Relaxed structures from a DFT study of As on Ge's site next to interstitial O in Ge (Fd-3m); at the measured lattice

They can include metastable forms, forms that only their symmetry keeps from distorting, and reference structures, such as a clean host or a free molecule. Many lattices were held, and may come from another functional. Learned potentials proposed many of the starting structures, and made any amorphous part.

A supercell with the defect (1 As, 215 Ge and 1 O atoms, charge +1), relaxed in r2SCAN:
217
Lattice="-16.9712 0.0001 0 -0.0001 16.9732 0 0 0 -16.9735" pbc="T T T"
Ge -16.254 0.713 -16.252
Ge -10.574 0.739 -16.257
Ge -4.939 0.693 -16.265
Ge -13.429 3.535 -16.263
Ge -7.776 3.523 -16.26
Ge -2.127 3.524 -16.263
Ge -16.271 6.346 -16.269
Ge -4.993 6.329 -16.261
Ge -10.608 6.353 -16.264
Ge -2.223 9.102 -16.262
Ge -13.428 9.191 -16.279
Ge -7.789 9.183 -16.261
Ge -10.601 12.031 -16.255
Ge -4.957 11.996 -16.269
Ge -2.063 14.82 -16.255
Ge -7.774 14.851 -16.263
Ge -13.351 14.936 -16.239
Ge -16.03 12.317 -16.012
Ge -6.354 2.11 -14.855
Ge -14.846 4.945 -14.851
Ge -3.545 4.941 -14.858
Ge -9.18 4.953 -14.852
Ge -12.023 7.774 -14.859
Ge -0.707 7.768 -14.865
Ge -3.521 10.619 -14.851
Ge -6.351 13.442 -14.857
Ge -3.521 16.241 -14.869
Ge -12.004 2.138 -14.845
Ge -0.702 2.125 -14.845
Ge -6.358 7.79 -14.848
Ge -14.815 10.581 -14.82
Ge -9.19 10.611 -14.849
Ge -12.004 13.451 -14.838
Ge -14.824 16.3 -14.83
Ge -9.179 16.275 -14.847
Ge -0.651 13.565 -14.691
Ge -13.415 0.732 -13.419
Ge -7.766 0.708 -13.428
Ge -2.118 0.699 -13.446
Ge -16.263 3.538 -13.429
Ge -4.957 3.532 -13.438
Ge -10.598 3.55 -13.429
Ge -13.44 6.365 -13.439
Ge -7.781 6.378 -13.437
Ge -2.132 6.359 -13.445
Ge -16.282 9.191 -13.436
Ge -10.62 9.201 -13.442
Ge -4.936 9.201 -13.434
Ge -13.424 12.034 -13.421
Ge -7.767 12.021 -13.442
Ge -2.091 12.028 -13.434
Ge -4.935 14.845 -13.438
Ge -10.591 14.859 -13.426
Ge -16.227 14.967 -13.32
Ge -14.84 2.139 -12.01
Ge -9.185 2.128 -12.023
Ge -3.538 2.115 -12.038
Ge -0.714 4.949 -12.027
Ge -12.018 4.964 -12.019
Ge -6.372 4.953 -12.033
Ge -14.862 7.774 -12.03
Ge -9.203 7.79 -12.031
Ge -3.531 7.777 -12.025
Ge -12.014 10.621 -12.013
Ge -6.355 10.613 -12.026
Ge -0.699 10.612 -12.008
Ge -9.174 13.444 -12.021
Ge -3.519 13.435 -12.027
Ge -14.832 13.455 -12
Ge -12.007 16.276 -12.014
Ge -6.349 16.263 -12.026
Ge -0.709 16.336 -11.957
Ge -10.598 0.716 -10.6
Ge -4.947 0.709 -10.613
Ge -16.253 0.751 -10.565
Ge -7.78 3.542 -10.608
Ge -2.126 3.524 -10.616
Ge -13.431 3.551 -10.598
Ge -16.269 6.355 -10.608
Ge -10.611 6.379 -10.606
Ge -4.957 6.36 -10.619
Ge -13.447 9.197 -10.62
Ge -7.783 9.197 -10.621
Ge -2.118 9.186 -10.607
Ge -16.256 12.033 -10.601
Ge -10.604 12.038 -10.606
Ge -4.944 12.029 -10.614
Ge -13.419 14.862 -10.59
Ge -7.766 14.857 -10.604
Ge -2.119 14.86 -10.604
Ge -12.018 2.13 -9.19
Ge -6.366 2.121 -9.202
Ge -0.707 2.143 -9.17
Ge -3.542 4.943 -9.21
Ge -14.851 4.958 -9.182
Ge -9.2 4.955 -9.2
Ge -12.034 7.789 -9.201
Ge -6.374 7.775 -9.209
Ge -0.707 7.77 -9.196
Ge -14.846 10.612 -9.195
Ge -9.202 10.609 -9.209
Ge -3.54 10.603 -9.207
Ge -12.012 13.447 -9.179
Ge -6.358 13.437 -9.197
Ge -0.702 13.449 -9.194
Ge -14.84 16.279 -9.183
Ge -9.185 16.27 -9.192
Ge -3.536 16.272 -9.197
Ge -13.429 0.714 -7.766
Ge -7.78 0.712 -7.778
Ge -2.119 0.697 -7.772
Ge -16.262 3.541 -7.762
Ge -10.611 3.543 -7.776
Ge -4.954 3.529 -7.787
Ge -13.442 6.379 -7.774
Ge -7.788 6.362 -7.785
Ge -2.128 6.351 -7.793
Ge -16.261 9.186 -7.787
Ge -10.618 9.197 -7.789
Ge -4.961 9.187 -7.797
Ge -13.438 12.023 -7.774
Ge -7.798 12.024 -7.802
Ge -2.126 12.021 -7.797
Ge -16.259 14.857 -7.777
Ge -10.6 14.859 -7.768
Ge -4.956 14.862 -7.785
Ge -14.852 2.118 -6.353
Ge -9.201 2.122 -6.367
Ge -3.54 2.113 -6.373
Ge -6.374 4.941 -6.374
Ge -0.719 4.942 -6.37
Ge -12.034 4.953 -6.369
Ge -14.85 7.791 -6.354
Ge -9.208 7.775 -6.375
Ge -3.554 7.76 -6.388
Ge -12.015 10.618 -6.366
Ge -6.404 10.592 -6.407
Ge -0.712 10.605 -6.387
Ge -14.849 13.446 -6.361
Ge -9.185 13.442 -6.366
Ge -3.54 13.437 -6.385
Ge -12.018 16.271 -6.355
Ge -6.366 16.27 -6.367
Ge -0.701 16.256 -6.355
Ge -4.953 0.704 -4.952
Ge -7.788 3.528 -4.951
Ge -2.127 3.519 -4.954
Ge -16.27 6.347 -4.971
Ge -4.959 6.348 -4.957
Ge -10.621 6.36 -4.953
Ge -7.796 9.185 -4.961
Ge -2.125 9.169 -4.989
Ge -16.267 12.002 -4.962
Ge -10.603 12.031 -4.952
Ge -5.027 12.045 -5.023
Ge -7.786 14.865 -4.95
Ge -16.264 0.695 -4.939
Ge -10.614 0.715 -4.941
Ge -13.445 3.54 -4.946
Ge -13.427 9.204 -4.943
Ge -13.432 14.848 -4.941
Ge -2.14 14.844 -4.947
Ge -3.679 10.542 -3.678
Ge -0.724 7.742 -3.57
Ge -6.387 7.76 -3.555
Ge -12.038 2.119 -3.534
Ge -6.367 2.116 -3.541
Ge -0.705 2.114 -3.536
Ge -9.207 4.942 -3.542
Ge -3.543 4.932 -3.544
Ge -14.86 4.952 -3.535
Ge -12.023 7.78 -3.532
Ge -14.837 10.629 -3.533
Ge -9.202 10.603 -3.544
Ge -12.009 13.445 -3.531
Ge -6.383 13.44 -3.538
Ge -0.693 13.432 -3.548
Ge -14.861 16.243 -3.528
Ge -9.193 16.277 -3.534
Ge -3.531 16.274 -3.533
As -2.274 11.96 -2.282
Ge -16.245 9.143 -2.194
Ge -13.446 0.698 -2.115
Ge -7.767 0.698 -2.119
Ge -2.111 0.7 -2.113
Ge -16.265 3.526 -2.121
Ge -10.616 3.524 -2.119
Ge -4.955 3.52 -2.121
Ge -7.79 6.347 -2.124
Ge -2.132 6.341 -2.13
Ge -13.445 6.367 -2.123
Ge -10.602 9.185 -2.117
Ge -4.992 9.165 -2.12
Ge -13.416 12.03 -2.106
Ge -7.796 12.02 -2.125
Ge -16.256 14.825 -2.071
Ge -4.942 14.842 -2.134
Ge -10.601 14.864 -2.114
Ge -0.969 10.367 -0.944
Ge -14.845 2.123 -0.702
Ge -9.174 2.128 -0.711
Ge -3.533 2.111 -0.708
Ge -6.381 4.927 -0.712
Ge -0.714 4.936 -0.711
Ge -12.025 4.951 -0.711
Ge -3.598 7.709 -0.724
Ge -14.861 7.773 -0.698
Ge -9.193 7.766 -0.707
Ge -12.002 10.611 -0.704
Ge -6.385 10.603 -0.712
Ge -9.192 13.445 -0.704
Ge -3.537 13.425 -0.693
Ge -14.718 13.527 -0.676
Ge -11.972 16.32 -0.704
Ge -6.352 16.254 -0.704
Ge -0.694 16.27 -0.695
O -0.4 11.843 -0.137
